Relaxed structures from a DFT study of the aqueous cleavage of the Si-C bond of Si(NH2)3-CH2SiH3 (a cluster model of SiCN) by OH⁻; 3 further explicit waters

They can include metastable forms and fragments. Learned potentials proposed many of the starting structures.

The reactants' complex (1 C, 18 H, 3 N, 4 O and 2 Si atoms, charge -1, singlet), relaxed in B3LYP-D4 in a continuum of water:
28
pbc="F F F"
N -1.042 0.135 -0.181
Si -0.028 1.468 0.291
N -0.468 2.433 1.647
N 1.447 0.701 0.781
C 0.06 2.597 -1.194
Si 0.505 1.804 -2.827
O 0.545 -2.025 -1.284
O -2.258 -3.082 0.986
O 0.327 -3.307 1.033
O 0.814 -1.346 2.744
H -1.851 0.359 -0.761
H -1.342 -0.509 0.553
H -0.525 2.005 2.571
H -1.197 3.136 1.542
H 2.173 1.298 1.174
H 1.87 0.044 0.125
H 0.803 3.385 -0.978
H -0.913 3.107 -1.317
H 1.749 0.998 -2.714
H 0.732 2.832 -3.879
H -0.58 0.907 -3.303
H 0.008 -1.236 -1.04
H 0.684 -4.197 1.163
H -2.484 -2.983 0.05
H 0.521 -2.575 -0.442
H -1.245 -3.213 0.996
H 1.038 -0.608 2.13
H 0.656 -2.129 2.132

The products' complex (1 C, 18 H, 3 N, 4 O and 2 Si atoms, charge -1, singlet), relaxed in B3LYP-D4 in a continuum of water:
28
pbc="F F F"
N -3.139 0.212 0.945
Si -1.418 0.007 0.912
N -0.891 1.647 0.548
N -1.05 -0.596 2.499
C 2.751 0.115 0.782
Si 2.747 0.416 -1.062
O -1.656 2.05 -2.141
O -0.756 -0.981 -0.163
O -0.874 -0.597 -2.704
O 0.797 -2.965 0.469
H -3.587 0.688 0.164
H -3.713 -0.576 1.24
H 0.117 1.776 0.462
H -1.245 2.372 1.174
H -1.314 -0.038 3.309
H -0.131 -1.006 2.65
H 3.009 1.039 1.325
H 3.487 -0.661 1.048
H 4.087 0.872 -1.526
H 1.762 1.466 -1.432
H 2.405 -0.818 -1.816
H -1.419 1.987 -1.175
H -0.813 -0.753 -1.693
H 1.759 -0.22 1.118
H -1.396 1.164 -2.48
H 0.04 -0.64 -3.02
H 0.268 -3.763 0.327
H 0.174 -2.196 0.239

An intermediate (1 C, 18 H, 3 N, 4 O and 2 Si atoms, charge -1, singlet), relaxed in B3LYP-D4 in a continuum of water:
28
pbc="F F F"
N -0.031 1.201 -1.507
Si 0.61 0.203 -0.172
N -0.133 0.084 1.443
N -0.53 -1.204 -0.737
C 2.24 -0.749 -0.512
Si 2.771 -1.805 0.921
O 1.483 1.659 0.5
O -2.682 1.929 -1.024
O -3.137 -0.771 -0.543
O -2.108 2.047 1.746
H 0.513 2.026 -1.753
H -0.273 0.705 -2.365
H 0.447 0.386 2.223
H -0.595 -0.789 1.687
H -0.366 -1.456 -1.716
H -0.344 -2.066 -0.218
H 3.069 -0.054 -0.733
H 2.124 -1.411 -1.388
H 3.043 -0.995 2.14
H 1.731 -2.808 1.282
H 4.019 -2.577 0.643
H 2.155 1.987 -0.113
H -3.015 1.011 -0.887
H -1.707 1.762 -1.19
H -2.104 -0.943 -0.596
H -3.359 -0.864 0.395
H -2.415 2.154 0.82
H -1.406 1.339 1.654
